Relaxed point defects in GaO (Pbca)

Each is one defect in a periodic cell, named by the atoms that it adds and removes. Nearby atoms may have rearranged, and its site needn't be the most stable one. Unless it was free, the lattice is the bulk crystal's, which may come from another functional.

One interstitial O atom (Ga32O33, charge +4), loosely relaxed in r2SCAN:
65
Lattice="-10.0173 0 0 0 0 10.9323 -5.0087 8.3609 5.4662" pbc="T T T"
O -8.001 2.427 1.968
O -2.97 2.648 2.052
Ga -9.718 3.1 2.402
Ga -4.747 3.128 2.378
Ga -7.062 1.127 2.865
Ga -2.284 1.273 3.148
O -5.335 1.584 3.304
O -10.495 1.714 3.409
O -7.87 1.503 4.582
Ga -13.039 5.465 4.618
O -4.742 5.84 4.733
O -3.002 2.151 4.753
O -9.62 6.124 4.828
Ga -9.693 1.129 5.009
Ga -4.707 1.256 5.078
Ga -7.81 5.413 5.146
Ga -7.333 3.047 5.66
Ga -5.351 7.334 5.857
O -5.493 2.706 5.986
O -10.315 2.642 6.12
Ga -2.064 3.035 6.077
O -12.097 5.202 6.172
O -7.107 6.816 6.208
Ga -10.568 6.712 6.261
O -11.914 7.896 7.062
O -7.89 2.513 7.403
O -4.623 6.633 7.491
O -2.985 2.686 7.614
Ga -4.857 3.135 7.68
Ga -12.875 6.408 7.659
O -9.501 6.597 7.707
Ga -9.619 3.02 7.885
Ga -7.759 7.323 7.934
Ga -7.276 1.13 8.519
Ga -2.213 1.195 8.583
Ga -5.385 5.276 8.642
O -5.433 1.607 8.735
Ga -10.096 5.166 8.83
O -10.434 1.617 8.857
O -11.946 5.629 8.972
O -7.094 5.885 8.969
O -7.975 1.695 10.171
O -4.524 5.844 10.232
O -2.866 1.691 10.321
Ga -4.645 1.779 10.339
O -9.534 5.817 10.467
Ga -9.752 1.184 10.581
Ga -12.766 5.359 10.664
Ga -7.718 5.399 10.695
Ga -7.361 3.102 11.263
Ga -5.23 7.294 11.269
Ga -10.211 7.366 11.305
Ga -2.153 3.174 11.381
O -12.047 6.899 11.484
O -10.405 2.642 11.613
O -5.561 2.526 11.652
O -7.018 6.84 11.66
O -4.529 6.731 12.947
O -9.588 6.912 13.036
Ga -12.769 7.328 13.145
Ga -7.789 7.381 13.308
Ga -5.454 5.377 13.895
Ga -10.142 5.42 14.013
O -12.029 5.824 14.15
O -7.186 5.905 14.337

One interstitial O atom (Ga32O33, charge -4), loosely relaxed in r2SCAN:
65
Lattice="-10.0173 0 0 0 0 10.9323 -5.0087 8.3609 5.4662" pbc="T T T"
O -8.471 1.347 1.577
O -3.198 2.648 2.08
Ga -9.539 3.024 2.104
Ga -5.152 2.961 2.503
Ga -2.293 1.307 3.024
Ga -7.282 1.054 3.137
O -5.236 1.186 3.286
O -7.013 2.952 3.326
O -10.557 1.863 3.436
O -2.934 1.609 4.815
O -4.499 5.789 4.758
O -9.513 5.895 4.773
O -8.058 1.312 4.93
Ga -9.907 1.143 5.042
Ga -12.721 5.307 5.046
Ga -4.72 1.037 5.07
Ga -7.722 5.349 5.076
Ga -7.284 3.006 5.381
Ga -2.296 3.07 5.826
Ga -5.183 7.235 5.772
Ga -10.259 7.276 5.812
O -5.497 2.539 5.968
O -12.018 6.686 6.137
O -7.011 6.807 6.083
O -10.554 2.529 6.185
O -7.973 2.609 7.313
O -4.465 6.666 7.448
O -3.077 2.592 7.499
O -9.493 6.757 7.482
Ga -4.905 3.08 7.697
Ga -7.719 7.406 7.739
Ga -9.73 3.026 7.837
Ga -12.693 7.177 7.873
Ga -7.369 1.229 8.412
Ga -10.149 5.296 8.53
Ga -5.275 5.332 8.508
Ga -2.344 1.207 8.591
O -5.56 1.66 8.78
O -12 5.627 8.814
O -6.974 6.056 8.797
O -10.581 1.693 8.907
O -8.148 1.891 9.976
O -3.182 1.714 10.236
O -9.475 5.8 10.221
O -4.484 5.874 10.17
Ga -4.984 1.222 10.549
Ga -12.735 5.293 10.525
Ga -7.613 5.257 10.459
Ga -9.722 1.147 10.695
Ga -5.282 7.248 11.235
Ga -10.164 7.172 11.316
Ga -2.451 3.072 11.352
Ga -7.613 3.054 11.488
O -10.769 2.42 11.639
O -11.987 6.699 11.563
O -7.055 6.743 11.601
O -5.752 2.529 11.659
O -4.507 6.76 12.914
O -9.521 6.702 13.02
Ga -12.731 7.278 13.224
Ga -7.742 7.278 13.29
Ga -10.244 5.208 14.041
Ga -5.207 5.305 13.97
O -12.038 5.91 14.322
O -6.953 5.962 14.362

O in place of one Ga atom (Ga31O33, charge +2, atomic moments summing to 0.9 μB), loosely relaxed in r2SCAN:
64
Lattice="-10.0173 0 0 0 0 10.9323 -5.0087 8.3609 5.4662" pbc="T T T"
O -7.998 2.543 2.129
O -2.963 2.566 2.117
Ga -4.738 3.193 2.225
Ga -9.806 2.904 2.507
Ga -7.292 1.089 3.097
Ga -2.238 1.059 3.06
O -5.511 1.775 3.369
O -10.427 1.367 3.534
O -4.531 5.876 4.636
O -2.899 1.628 4.803
O -7.944 1.452 4.873
Ga -4.664 1.763 4.943
O -9.522 5.694 4.914
Ga -12.781 5.344 5.038
Ga -7.671 5.284 4.982
Ga -9.71 0.968 5.247
Ga -7.369 3.018 5.827
Ga -10.185 7.211 5.842
Ga -5.229 7.225 5.799
Ga -2.179 3.094 5.877
O -12.005 6.73 6.069
O -7.01 6.668 6.091
O -10.501 2.352 6.19
O -5.56 2.516 6.265
O -4.47 6.663 7.449
O -8.016 2.527 7.527
O -2.991 2.572 7.51
O -9.537 6.742 7.578
Ga -9.809 2.99 7.845
Ga -12.706 7.213 7.763
Ga -7.716 7.183 7.783
Ga -4.748 3.076 7.94
Ga -10.283 5.226 8.428
Ga -7.252 1.175 8.616
Ga -2.297 1.159 8.601
Ga -5.181 5.37 8.629
O -12.034 5.79 8.802
O -10.531 1.643 8.945
O -5.464 1.661 8.927
O -6.994 5.809 8.86
O -9.606 5.311 10.194
O -8.016 1.691 10.274
O -2.99 1.691 10.285
O -4.474 5.68 10.306
Ga -12.687 5.339 10.521
Ga -7.682 5.321 10.537
Ga -9.787 1.122 10.605
Ga -4.756 1.109 10.596
Ga -2.231 3.071 11.346
Ga -7.291 3.076 11.36
O -8.077 6.995 11.396
Ga -9.983 6.549 11.485
O -11.83 6.792 11.499
O -5.51 2.517 11.613
O -5.021 7.594 11.601
O -10.528 2.434 11.759
O -4.442 7.126 12.858
Ga -12.472 7.324 13.225
O -9.735 6.713 13.319
Ga -7.888 7.323 13.27
Ga -5.213 5.499 13.83
Ga -10.302 5.147 14.22
O -12.11 5.75 14.243
O -7.027 5.88 14.183
